Relaxed structures from a DFT study of an adlayer of acac on Mo(110)

They can include metastable forms and reference structures, such as a clean host or a free molecule. Learned potentials proposed many of the starting structures, and made any amorphous part.

A slab (C15H21Mo64O6), relaxed in rev-vdW-DF2 with the first 32 atoms held:
106
Lattice="10.9074 0 0 -3.6358 10.2836 0 0 0 27.5" pbc="T T F"
Mo 0 0 6
Mo 2.727 0 6
Mo 5.454 0 6
Mo 8.181 0 6
Mo -0.909 2.571 6
Mo 1.818 2.571 6
Mo 4.545 2.571 6
Mo 7.272 2.571 6
Mo -1.818 5.142 6
Mo 0.909 5.142 6
Mo 3.636 5.142 6
Mo 6.363 5.142 6
Mo -2.727 7.713 6
Mo 0 7.713 6
Mo 2.727 7.713 6
Mo 5.454 7.713 6
Mo 0.909 1.285 8.226
Mo 3.636 1.285 8.226
Mo 6.363 1.285 8.226
Mo 9.089 1.285 8.226
Mo 0 3.856 8.226
Mo 2.727 3.856 8.226
Mo 5.454 3.856 8.226
Mo 8.181 3.856 8.226
Mo -0.909 6.427 8.226
Mo 1.818 6.427 8.226
Mo 4.545 6.427 8.226
Mo 7.272 6.427 8.226
Mo -1.818 8.998 8.226
Mo 0.909 8.998 8.226
Mo 3.636 8.998 8.226
Mo 6.363 8.998 8.226
Mo 2.755 0.03 10.415
Mo -0.888 2.59 10.418
Mo 1.812 2.559 10.445
Mo -1.8 5.141 10.447
Mo 5.452 7.722 10.436
Mo 8.156 7.686 10.445
Mo 7.248 10.28 10.445
Mo 8.16 0.007 10.508
Mo 4.55 2.617 10.466
Mo 7.271 2.573 10.514
Mo 0.938 5.134 10.482
Mo 3.644 5.144 10.496
Mo 6.358 5.155 10.473
Mo 0.003 7.698 10.47
Mo 2.743 7.729 10.474
Mo 1.814 10.271 10.457
Mo -1.918 8.972 12.487
Mo 0.865 1.225 12.643
Mo 3.601 1.235 12.614
Mo 8.157 3.78 12.646
Mo 0.041 3.886 12.625
Mo -0.928 6.302 12.62
Mo 7.231 6.489 12.621
Mo 6.335 8.999 12.636
Mo 6.239 1.259 12.66
Mo 9.22 1.277 12.699
Mo 2.745 3.829 12.676
Mo 4.553 6.42 12.675
Mo 1.696 6.55 12.719
Mo 0.811 8.923 12.689
Mo 3.706 9.023 12.655
Mo 5.476 3.791 12.759
O 4.046 4.796 14.135
O 7.113 0.196 14.259
O 2.299 0.962 14.297
O -2.138 6.877 14.274
O 5.892 2.56 14.389
O 1.376 3.904 14.354
C -0.738 8.854 14.442
C 8.32 2.344 14.557
C 7.104 3.209 14.644
C -2.102 8.264 14.565
C -0.398 10.273 14.636
C 8.293 0.845 14.678
C 3.597 6.04 14.672
H 0.07 8.159 14.77
C 1.155 5.142 14.882
C 2.164 6.121 14.965
H 9.125 2.733 15.193
H -0.899 4.729 15.437
H 5.519 6.639 15.507
H 1.906 6.978 15.594
H 6.928 8.325 15.617
C 4.069 0.376 15.835
H 4.42 1.413 15.758
C 0.001 5.199 15.85
C 4.461 6.585 15.794
C -2.937 8.647 15.751
C 7.034 4.101 15.865
H 6.062 4.602 15.897
H 7.822 4.869 15.851
H -2.919 9.735 15.896
H 1.317 10.009 15.921
C 8.783 0.301 15.995
H 4.121 7.603 16.035
H 5.251 9.494 15.954
H -0.25 6.231 16.129
H 9.754 0.737 16.266
H 4.359 5.96 16.702
H -2.547 8.159 16.666
H 3.458 0.27 16.752
H 8.052 0.548 16.789
H 7.142 3.498 16.785
H 0.303 4.651 16.762

A slab (C20H28Mo64O8), relaxed in rev-vdW-DF2 with the first 32 atoms held:
120
Lattice="10.9074 0 0 -3.6358 10.2836 0 0 0 27.5" pbc="T T F"
Mo 0 0 6
Mo 2.727 0 6
Mo 5.454 0 6
Mo 8.181 0 6
Mo -0.909 2.571 6
Mo 1.818 2.571 6
Mo 4.545 2.571 6
Mo 7.272 2.571 6
Mo -1.818 5.142 6
Mo 0.909 5.142 6
Mo 3.636 5.142 6
Mo 6.363 5.142 6
Mo -2.727 7.713 6
Mo 0 7.713 6
Mo 2.727 7.713 6
Mo 5.454 7.713 6
Mo 0.909 1.285 8.226
Mo 3.636 1.285 8.226
Mo 6.363 1.285 8.226
Mo 9.089 1.285 8.226
Mo 0 3.856 8.226
Mo 2.727 3.856 8.226
Mo 5.454 3.856 8.226
Mo 8.181 3.856 8.226
Mo -0.909 6.427 8.226
Mo 1.818 6.427 8.226
Mo 4.545 6.427 8.226
Mo 7.272 6.427 8.226
Mo -1.818 8.998 8.226
Mo 0.909 8.998 8.226
Mo 3.636 8.998 8.226
Mo 6.363 8.998 8.226
Mo 0.001 0.01 10.428
Mo 2.739 0.034 10.445
Mo 8.176 0.01 10.442
Mo 0.901 5.14 10.409
Mo 0 7.708 10.357
Mo 1.844 10.281 10.444
Mo 10.003 2.549 10.466
Mo 1.827 2.566 10.506
Mo 4.545 2.576 10.49
Mo 7.262 2.576 10.506
Mo 3.64 5.148 10.493
Mo 6.34 5.117 10.476
Mo 9.072 5.138 10.475
Mo 2.746 7.708 10.494
Mo 5.445 7.723 10.459
Mo 8.18 7.708 10.461
Mo 9.184 1.297 12.617
Mo 0.055 3.928 12.595
Mo 8.289 3.957 12.649
Mo 7.202 6.432 12.578
Mo -1.831 8.936 12.59
Mo 0.855 9.014 12.562
Mo 6.357 9.043 12.628
Mo 3.624 1.178 12.658
Mo 6.306 1.27 12.705
Mo 2.668 3.791 12.721
Mo -0.811 6.429 12.665
Mo 4.555 6.416 12.708
Mo 1.767 6.462 12.676
Mo 3.751 9.052 12.699
Mo 0.919 1.235 12.777
Mo 5.455 3.835 12.78
O 9.558 2.86 14.05
O 8.088 5.45 14.198
O 6.771 7.777 14.241
O 2.411 1.394 14.333
O 3.918 7.639 14.291
O 2.851 10.061 14.3
O 6.331 2.654 14.366
C -0.001 2.343 14.537
C 1.112 3.403 14.515
O 5.283 5.183 14.474
C -1.703 7.59 14.496
C 1.533 8.003 14.508
C 2.675 7.08 14.649
C -2.937 8.418 14.567
C 1.602 9.487 14.603
C 2.45 2.772 14.716
C -1.673 6.112 14.672
H 0.698 7.643 15.113
H -0.946 8.042 15.144
H 0.966 4.266 15.184
C 6.662 2.854 15.623
H 7.83 1.057 15.695
C 5.803 5.194 15.673
H 4.601 0.882 15.794
C 0.962 10.073 15.835
C -3.052 9.192 15.854
H 6.86 9.639 15.928
H -0.084 9.752 15.927
H -2.292 9.981 15.901
H 9.879 1.148 16.035
C -0.247 1.908 15.965
H 4.194 2.846 16.026
H -1.132 4.492 15.97
C -1.234 5.581 16.008
H 3.45 5.583 16.001
C 2.699 6.372 15.978
H 5.265 7.265 16.016
C 3.103 2.919 16.071
C 6.419 4.071 16.238
H 1.72 5.919 16.179
H -0.283 6.028 16.329
H 0.674 1.514 16.406
C 7.314 1.742 16.377
H 2.849 3.876 16.534
C 5.753 6.432 16.523
H -0.556 2.777 16.574
H 2.736 2.121 16.743
H -2.91 8.521 16.722
H 1.507 9.746 16.741
H -1.992 5.821 16.779
H 6.783 6.724 16.775
H 2.913 7.091 16.793
H 6.562 1.146 16.918
H 8.012 2.154 17.117
H 6.766 4.176 17.267
H 5.241 6.207 17.473

A slab (C20H28Mo64O8), relaxed in rev-vdW-DF2 with the first 32 atoms held:
120
Lattice="10.9074 0 0 -3.6358 10.2836 0 0 0 27.5" pbc="T T F"
Mo 0 0 6
Mo 2.727 0 6
Mo 5.454 0 6
Mo 8.181 0 6
Mo -0.909 2.571 6
Mo 1.818 2.571 6
Mo 4.545 2.571 6
Mo 7.272 2.571 6
Mo -1.818 5.142 6
Mo 0.909 5.142 6
Mo 3.636 5.142 6
Mo 6.363 5.142 6
Mo -2.727 7.713 6
Mo 0 7.713 6
Mo 2.727 7.713 6
Mo 5.454 7.713 6
Mo 0.909 1.285 8.226
Mo 3.636 1.285 8.226
Mo 6.363 1.285 8.226
Mo 9.089 1.285 8.226
Mo 0 3.856 8.226
Mo 2.727 3.856 8.226
Mo 5.454 3.856 8.226
Mo 8.181 3.856 8.226
Mo -0.909 6.427 8.226
Mo 1.818 6.427 8.226
Mo 4.545 6.427 8.226
Mo 7.272 6.427 8.226
Mo -1.818 8.998 8.226
Mo 0.909 8.998 8.226
Mo 3.636 8.998 8.226
Mo 6.363 8.998 8.226
Mo 0.001 0.01 10.428
Mo 2.739 0.035 10.446
Mo 8.176 0.01 10.443
Mo 0.9 5.14 10.409
Mo 0 7.709 10.357
Mo 1.844 10.282 10.445
Mo 10.003 2.549 10.466
Mo 1.827 2.567 10.506
Mo 4.545 2.577 10.491
Mo 7.261 2.576 10.505
Mo 3.639 5.148 10.495
Mo 6.34 5.118 10.475
Mo 9.071 5.138 10.474
Mo 2.746 7.708 10.493
Mo 5.445 7.723 10.459
Mo 8.18 7.708 10.461
Mo 9.182 1.296 12.616
Mo 0.053 3.929 12.593
Mo 8.287 3.958 12.647
Mo 7.201 6.432 12.577
Mo -1.833 8.935 12.591
Mo 0.854 9.015 12.562
Mo 6.357 9.044 12.63
Mo 3.622 1.178 12.659
Mo 6.306 1.271 12.706
Mo 2.664 3.791 12.724
Mo -0.81 6.43 12.666
Mo 4.555 6.416 12.705
Mo 1.763 6.463 12.678
Mo 3.75 9.051 12.698
Mo 0.916 1.235 12.774
Mo 5.454 3.833 12.78
O 9.55 2.858 14.049
O 8.083 5.448 14.198
O 6.767 7.775 14.242
O 2.405 1.395 14.332
O 3.91 7.635 14.287
O 2.856 10.063 14.299
O 6.327 2.655 14.371
C -0.012 2.34 14.534
C 1.101 3.399 14.516
O 5.276 5.187 14.469
C -1.706 7.588 14.494
C 1.528 8.011 14.512
C 2.664 7.081 14.649
C -2.94 8.415 14.567
C 1.604 9.494 14.603
C 2.439 2.772 14.72
C -1.677 6.11 14.671
H 0.692 7.656 15.118
H -0.95 8.04 15.143
H 0.95 4.261 15.184
C 6.649 2.861 15.629
H 7.774 1.034 15.727
C 5.789 5.201 15.671
H 4.606 0.896 15.784
C 0.966 10.088 15.831
C -3.05 9.186 15.857
H 6.862 9.634 15.937
H -0.079 9.768 15.927
H -2.289 9.973 15.904
H 9.86 1.14 16.022
C -0.262 1.898 15.959
H 4.177 2.863 16.041
H -1.138 4.491 15.974
C -1.243 5.58 16.009
H 3.429 5.567 15.989
C 2.686 6.364 15.973
H 5.246 7.272 16.01
C 3.084 2.914 16.08
C 6.401 4.079 16.24
H 1.703 5.918 16.171
H -0.294 6.029 16.334
H 0.657 1.498 16.4
C 7.296 1.755 16.399
C 5.735 6.44 16.519
H -0.569 2.764 16.571
H 2.808 3.86 16.555
H 2.729 2.1 16.739
H -2.906 8.512 16.722
H 1.514 9.766 16.738
H -2.004 5.819 16.776
H 6.764 6.735 16.772
H 2.906 7.074 16.793
H 6.546 1.202 16.985
H 8.027 2.173 17.103
H 6.741 4.185 17.271
H 5.222 6.215 17.468

A slab (C20H28Mo64O8), relaxed in rev-vdW-DF2 with the first 32 atoms held:
120
Lattice="10.9074 0 0 -3.6358 10.2836 0 0 0 27.5" pbc="T T F"
Mo 0 0 6
Mo 2.727 0 6
Mo 5.454 0 6
Mo 8.181 0 6
Mo -0.909 2.571 6
Mo 1.818 2.571 6
Mo 4.545 2.571 6
Mo 7.272 2.571 6
Mo -1.818 5.142 6
Mo 0.909 5.142 6
Mo 3.636 5.142 6
Mo 6.363 5.142 6
Mo -2.727 7.713 6
Mo 0 7.713 6
Mo 2.727 7.713 6
Mo 5.454 7.713 6
Mo 0.909 1.285 8.226
Mo 3.636 1.285 8.226
Mo 6.363 1.285 8.226
Mo 9.089 1.285 8.226
Mo 0 3.856 8.226
Mo 2.727 3.856 8.226
Mo 5.454 3.856 8.226
Mo 8.181 3.856 8.226
Mo -0.909 6.427 8.226
Mo 1.818 6.427 8.226
Mo 4.545 6.427 8.226
Mo 7.272 6.427 8.226
Mo -1.818 8.998 8.226
Mo 0.909 8.998 8.226
Mo 3.636 8.998 8.226
Mo 6.363 8.998 8.226
Mo 0.001 0.011 10.428
Mo 2.739 0.034 10.445
Mo 8.177 0.01 10.442
Mo 0.901 5.14 10.409
Mo 0 7.708 10.357
Mo 1.844 10.282 10.444
Mo 10.003 2.549 10.466
Mo 1.827 2.567 10.506
Mo 4.545 2.576 10.49
Mo 7.262 2.577 10.506
Mo 3.64 5.148 10.494
Mo 6.34 5.118 10.476
Mo 9.072 5.138 10.475
Mo 2.746 7.708 10.493
Mo 5.445 7.723 10.459
Mo 8.18 7.708 10.461
Mo 9.184 1.297 12.617
Mo 0.054 3.929 12.594
Mo 8.288 3.959 12.649
Mo 7.202 6.433 12.578
Mo -1.832 8.935 12.59
Mo 0.855 9.015 12.561
Mo 6.357 9.044 12.629
Mo 3.623 1.179 12.658
Mo 6.306 1.271 12.705
Mo 2.667 3.791 12.722
Mo -0.81 6.43 12.665
Mo 4.554 6.417 12.708
Mo 1.765 6.463 12.677
Mo 3.751 9.052 12.697
Mo 0.918 1.235 12.776
Mo 5.454 3.835 12.779
O 9.555 2.859 14.05
O 8.087 5.45 14.198
O 6.771 7.778 14.242
O 2.409 1.395 14.333
O 3.918 7.64 14.29
O 2.854 10.064 14.299
O 6.33 2.656 14.366
C -0.005 2.342 14.536
C 1.108 3.402 14.515
O 5.281 5.187 14.471
C -1.702 7.59 14.495
C 1.532 8.007 14.507
C 2.673 7.083 14.649
C -2.936 8.418 14.568
C 1.604 9.492 14.602
C 2.446 2.772 14.717
C -1.674 6.112 14.672
H 0.698 7.65 15.114
H -0.945 8.042 15.144
H 0.96 4.264 15.184
C 6.658 2.859 15.623
H 7.811 1.051 15.706
C 5.798 5.199 15.67
H 4.604 0.888 15.79
C 0.966 10.08 15.833
C -3.048 9.191 15.856
H 6.865 9.639 15.932
H -0.079 9.758 15.928
H -2.287 9.979 15.902
H 9.873 1.146 16.032
C -0.251 1.905 15.963
H 4.188 2.853 16.03
H -1.135 4.492 15.972
C -1.236 5.581 16.009
H 3.441 5.578 15.998
C 2.695 6.371 15.976
H 5.256 7.27 16.013
C 3.096 2.918 16.073
C 6.412 4.077 16.237
H 1.714 5.922 16.175
H -0.286 6.027 16.33
H 0.67 1.508 16.403
C 7.31 1.751 16.384
H 2.835 3.872 16.541
C 5.747 6.438 16.52
H -0.558 2.772 16.574
H 2.735 2.115 16.741
H -2.905 8.519 16.722
H 1.515 9.755 16.739
H -1.994 5.822 16.779
H 6.776 6.732 16.77
H 2.911 7.087 16.792
H 6.56 1.173 16.945
H 8.022 2.167 17.108
H 6.758 4.183 17.267
H 5.236 6.213 17.47

A slab (C25H35Mo64O10), relaxed in rev-vdW-DF2 with the first 32 atoms held:
134
Lattice="10.9074 0 0 -3.6358 10.2836 0 0 0 27.5" pbc="T T F"
Mo 0 0 6
Mo 2.727 0 6
Mo 5.454 0 6
Mo 8.181 0 6
Mo -0.909 2.571 6
Mo 1.818 2.571 6
Mo 4.545 2.571 6
Mo 7.272 2.571 6
Mo -1.818 5.142 6
Mo 0.909 5.142 6
Mo 3.636 5.142 6
Mo 6.363 5.142 6
Mo -2.727 7.713 6
Mo 0 7.713 6
Mo 2.727 7.713 6
Mo 5.454 7.713 6
Mo 0.909 1.285 8.226
Mo 3.636 1.285 8.226
Mo 6.363 1.285 8.226
Mo 9.089 1.285 8.226
Mo 0 3.856 8.226
Mo 2.727 3.856 8.226
Mo 5.454 3.856 8.226
Mo 8.181 3.856 8.226
Mo -0.909 6.427 8.226
Mo 1.818 6.427 8.226
Mo 4.545 6.427 8.226
Mo 7.272 6.427 8.226
Mo -1.818 8.998 8.226
Mo 0.909 8.998 8.226
Mo 3.636 8.998 8.226
Mo 6.363 8.998 8.226
Mo 2.736 0.013 10.423
Mo 0.916 5.137 10.379
Mo 3.664 5.132 10.435
Mo 0.002 7.709 10.357
Mo 1.835 10.279 10.45
Mo 8.159 0.04 10.483
Mo 10.887 0.012 10.478
Mo -0.894 2.554 10.491
Mo 1.807 2.557 10.479
Mo 4.559 2.565 10.461
Mo 6.343 5.126 10.494
Mo 9.064 5.127 10.458
Mo 2.748 7.717 10.483
Mo 5.452 7.713 10.469
Mo 8.175 7.706 10.461
Mo 7.269 2.565 10.569
Mo 3.625 1.217 12.58
Mo 2.741 3.833 12.623
Mo 0.065 3.982 12.58
Mo -0.836 6.411 12.579
Mo 1.849 6.42 12.578
Mo 7.246 6.407 12.605
Mo -1.79 8.938 12.622
Mo 0.826 8.968 12.592
Mo 6.31 9.022 12.575
Mo 8.318 3.925 12.669
Mo 3.681 9.025 12.653
Mo 0.942 1.242 12.766
Mo 6.22 1.276 12.767
Mo 5.442 3.83 12.83
Mo 4.479 6.431 12.788
Mo 9.082 1.211 12.902
O 9.75 2.976 14.07
O 8.118 5.394 14.243
O 6.984 7.888 14.166
O 2.538 1.539 14.294
O 2.594 9.935 14.263
C 1.237 3.538 14.371
O 5.443 5.307 14.4
C 1.632 7.737 14.43
O 4.085 7.766 14.351
C 0.18 2.43 14.489
O 5.857 2.566 14.543
C -1.562 7.482 14.5
C 2.564 2.933 14.648
C 2.929 7.025 14.62
C -2.69 8.418 14.596
C -1.6 6.011 14.655
C 1.467 9.189 14.652
O 8.583 0.716 14.854
H 1.049 4.411 15.014
H 0.867 7.198 14.992
H -0.738 7.861 15.094
C 5.914 5.306 15.632
C 6.005 2.833 15.82
H 3.962 0.29 15.852
C 0.244 1.962 15.924
H -0.902 4.398 15.918
H 5.623 7.426 15.917
C -2.79 9.176 15.886
C 0.774 9.579 15.925
H 7.147 9.674 15.921
C -1.093 5.472 15.966
C 2.958 6.343 15.971
H -2.002 9.934 15.955
H -0.401 1.131 16.148
H 1.261 1.626 16.11
H 8.598 2.931 16.089
C 3.021 3.147 16.079
H 3.747 5.601 16.079
C 8.463 0.846 16.154
H 3.988 3.631 16.178
H 2.001 5.844 16.16
H -0.032 8.875 16.152
H 4.307 9.074 16.156
C 6.193 4.126 16.297
H -0.175 5.987 16.287
C 6.059 6.568 16.421
H 6.165 0.809 16.498
H 3.067 2.174 16.583
H 0.021 2.775 16.633
H 2.293 3.746 16.64
H 7.13 6.752 16.586
C 5.78 1.765 16.833
C 8.519 2.082 16.766
H -1.847 5.617 16.759
H 3.094 7.11 16.756
H -2.706 8.51 16.765
H 1.462 9.528 16.785
C 4.634 9.823 16.884
H 4.705 1.661 17.002
H 6.491 4.216 17.342
H 5.573 9.473 17.342
H 5.603 6.43 17.414
H 3.897 9.902 17.695
H 6.226 2.047 17.79
C 8.58 2.445 18.159
O 8.529 3.65 18.487
H 9.528 0.677 19.037
C 8.748 1.417 19.267
H 7.813 0.86 19.442
H 9.006 1.952 20.188

A slab (C25H35Mo64O10), relaxed in rev-vdW-DF2 with the first 32 atoms held:
134
Lattice="10.9074 0 0 -3.6358 10.2836 0 0 0 27.5" pbc="T T F"
Mo 0 0 6
Mo 2.727 0 6
Mo 5.454 0 6
Mo 8.181 0 6
Mo -0.909 2.571 6
Mo 1.818 2.571 6
Mo 4.545 2.571 6
Mo 7.272 2.571 6
Mo -1.818 5.142 6
Mo 0.909 5.142 6
Mo 3.636 5.142 6
Mo 6.363 5.142 6
Mo -2.727 7.713 6
Mo 0 7.713 6
Mo 2.727 7.713 6
Mo 5.454 7.713 6
Mo 0.909 1.285 8.226
Mo 3.636 1.285 8.226
Mo 6.363 1.285 8.226
Mo 9.089 1.285 8.226
Mo 0 3.856 8.226
Mo 2.727 3.856 8.226
Mo 5.454 3.856 8.226
Mo 8.181 3.856 8.226
Mo -0.909 6.427 8.226
Mo 1.818 6.427 8.226
Mo 4.545 6.427 8.226
Mo 7.272 6.427 8.226
Mo -1.818 8.998 8.226
Mo 0.909 8.998 8.226
Mo 3.636 8.998 8.226
Mo 6.363 8.998 8.226
Mo 0.001 0.001 10.45
Mo 2.74 0.005 10.435
Mo 0.907 5.136 10.374
Mo 0.002 7.722 10.365
Mo 5.484 0.014 10.463
Mo 8.158 0.038 10.471
Mo -0.901 2.551 10.471
Mo 1.813 2.56 10.492
Mo 4.554 2.569 10.495
Mo 3.664 5.126 10.466
Mo 6.342 5.138 10.472
Mo 9.059 5.136 10.458
Mo -2.725 7.71 10.468
Mo 2.746 7.725 10.474
Mo 5.456 7.717 10.452
Mo 7.251 2.579 10.554
Mo 3.631 1.232 12.564
Mo 0.043 3.982 12.578
Mo 8.269 3.969 12.638
Mo -0.839 6.423 12.592
Mo 1.823 6.371 12.574
Mo 7.217 6.418 12.615
Mo 3.666 8.932 12.634
Mo 0.815 8.983 12.611
Mo 6.309 9.033 12.574
Mo 0.93 1.223 12.745
Mo 9.115 1.223 12.713
Mo 2.661 3.851 12.724
Mo 4.523 6.441 12.731
Mo -1.818 8.943 12.661
Mo 5.424 3.769 12.846
Mo 6.338 1.365 12.894
O 9.685 2.935 13.983
O 2.353 9.787 14.085
O 6.941 7.904 14.198
O 2.497 1.596 14.251
O 8.045 5.379 14.269
O 3.943 7.657 14.349
C 0.081 2.371 14.438
C 1.099 3.496 14.436
O 5.399 5.304 14.372
O 7.885 1.183 14.458
C -1.604 7.453 14.493
C 1.501 7.612 14.491
C 2.794 6.916 14.638
O 5.516 2.52 14.687
C 2.441 2.957 14.742
C -1.662 5.982 14.661
C -2.724 8.406 14.651
C 1.31 9.047 14.678
H 0.747 7.058 15.047
H 0.852 4.353 15.077
H -0.778 7.821 15.092
H 5.084 9.382 15.523
C 5.749 5.314 15.638
H 3.975 0.301 15.809
H 10.276 0.865 15.822
C 8.104 1.099 15.776
C 0.045 1.714 15.79
C 5.704 2.839 15.943
H 8.215 3.171 15.916
H -0.98 4.368 15.944
H 5.489 7.441 15.893
C 0.701 9.56 15.936
H 1.048 1.331 15.974
C -1.173 5.444 15.981
H 3.63 5.422 16.009
C 2.861 6.192 15.96
C -2.776 8.994 16.046
C 2.762 3.036 16.227
H 1.9 5.714 16.179
H -0.149 8.934 16.223
H -2.043 9.799 16.161
H -0.264 5.958 16.327
H 7.14 9.393 16.268
H 3.54 9.519 16.323
C 4.541 9.974 16.274
C 5.904 4.148 16.367
C 5.919 6.586 16.408
C 8.26 2.251 16.494
H 3.693 3.542 16.474
H 2.806 2.015 16.629
H -0.209 2.416 16.6
H 6.993 6.755 16.559
H 5.987 0.866 16.811
H 1.959 3.55 16.773
H -1.948 5.59 16.755
H 3.057 6.928 16.763
H -2.546 8.226 16.807
H 1.407 9.503 16.783
C 5.551 1.829 17.052
H 5.024 9.869 17.248
H 4.493 1.672 17.284
H 6.145 4.282 17.421
H 5.467 6.469 17.404
C 8.482 2.477 17.915
H 6.022 2.222 17.96
O 8.459 3.642 18.345
H 9.653 0.792 18.637
C 8.748 1.359 18.908
H 7.912 0.645 18.957
H 8.892 1.812 19.895

A slab (C25H35Mo64O10), relaxed in rev-vdW-DF2 with the first 32 atoms held:
134
Lattice="10.9074 0 0 -3.6358 10.2836 0 0 0 27.5" pbc="T T F"
Mo 0 0 6
Mo 2.727 0 6
Mo 5.454 0 6
Mo 8.181 0 6
Mo -0.909 2.571 6
Mo 1.818 2.571 6
Mo 4.545 2.571 6
Mo 7.272 2.571 6
Mo -1.818 5.142 6
Mo 0.909 5.142 6
Mo 3.636 5.142 6
Mo 6.363 5.142 6
Mo -2.727 7.713 6
Mo 0 7.713 6
Mo 2.727 7.713 6
Mo 5.454 7.713 6
Mo 0.909 1.285 8.226
Mo 3.636 1.285 8.226
Mo 6.363 1.285 8.226
Mo 9.089 1.285 8.226
Mo 0 3.856 8.226
Mo 2.727 3.856 8.226
Mo 5.454 3.856 8.226
Mo 8.181 3.856 8.226
Mo -0.909 6.427 8.226
Mo 1.818 6.427 8.226
Mo 4.545 6.427 8.226
Mo 7.272 6.427 8.226
Mo -1.818 8.998 8.226
Mo 0.909 8.998 8.226
Mo 3.636 8.998 8.226
Mo 6.363 8.998 8.226
Mo 0.001 0 10.449
Mo 2.74 0.004 10.435
Mo 0.907 5.135 10.374
Mo 0.002 7.721 10.365
Mo 5.485 0.013 10.463
Mo 8.159 0.036 10.473
Mo -0.901 2.55 10.47
Mo 1.813 2.559 10.492
Mo 4.554 2.568 10.496
Mo 3.664 5.125 10.466
Mo 6.342 5.136 10.471
Mo 9.059 5.135 10.458
Mo -2.726 7.71 10.468
Mo 2.746 7.724 10.474
Mo 5.456 7.716 10.453
Mo 7.251 2.577 10.554
Mo 3.63 1.228 12.564
Mo 0.042 3.979 12.578
Mo 8.268 3.966 12.637
Mo -0.839 6.421 12.593
Mo 1.821 6.368 12.574
Mo 7.216 6.415 12.614
Mo 3.664 8.928 12.637
Mo 0.814 8.981 12.611
Mo 6.311 9.029 12.578
Mo 0.929 1.221 12.742
Mo 9.116 1.22 12.712
Mo 2.66 3.849 12.725
Mo 4.525 6.437 12.73
Mo -1.82 8.94 12.659
Mo 5.424 3.765 12.846
Mo 6.337 1.361 12.893
O 9.684 2.933 13.983
O 2.35 9.782 14.087
O 6.93 7.895 14.204
O 2.495 1.589 14.251
O 8.041 5.374 14.268
O 3.935 7.647 14.348
C 0.08 2.366 14.436
C 1.099 3.49 14.436
O 5.395 5.298 14.374
O 7.885 1.179 14.457
C -1.611 7.45 14.49
C 1.494 7.607 14.492
C 2.784 6.909 14.638
C -2.735 8.399 14.649
O 5.516 2.514 14.685
C 2.441 2.949 14.741
C -1.668 5.978 14.66
C 1.306 9.043 14.679
H 0.738 7.055 15.048
H 0.852 4.345 15.079
H -0.788 7.82 15.09
H 5.081 9.372 15.508
C 5.745 5.307 15.64
H 3.968 0.294 15.814
H 10.276 0.857 15.817
C 8.105 1.087 15.775
C 0.045 1.705 15.786
C 5.706 2.831 15.941
H 8.22 3.158 15.925
H -0.982 4.366 15.944
H 5.47 7.431 15.902
C 0.697 9.553 15.939
H 1.048 1.322 15.969
C -1.18 5.441 15.982
H 3.62 5.411 16.003
C 2.852 6.181 15.958
C -2.782 8.986 16.046
C 2.763 3.026 16.227
H 1.891 5.704 16.177
H -0.151 8.925 16.226
H -2.046 9.789 16.159
H -0.275 5.959 16.331
H 7.136 9.387 16.273
H 3.542 9.506 16.319
C 4.544 9.96 16.265
C 5.906 4.14 16.366
C 5.907 6.578 16.412
C 8.263 2.235 16.498
H 3.693 3.532 16.474
H 2.807 2.005 16.627
H -0.209 2.405 16.599
H 6.98 6.755 16.561
H 5.986 0.857 16.805
H 1.96 3.539 16.774
H -1.958 5.582 16.752
H 3.049 6.915 16.763
H -2.55 8.216 16.804
H 1.404 9.496 16.785
C 5.553 1.82 17.049
H 5.032 9.852 17.236
H 4.495 1.665 17.283
H 6.148 4.273 17.42
H 5.459 6.454 17.41
C 8.485 2.454 17.92
H 6.027 2.21 17.956
O 8.474 3.618 18.355
H 9.643 0.761 18.644
H 7.899 0.616 18.944
C 8.737 1.329 18.909
H 8.871 1.775 19.901
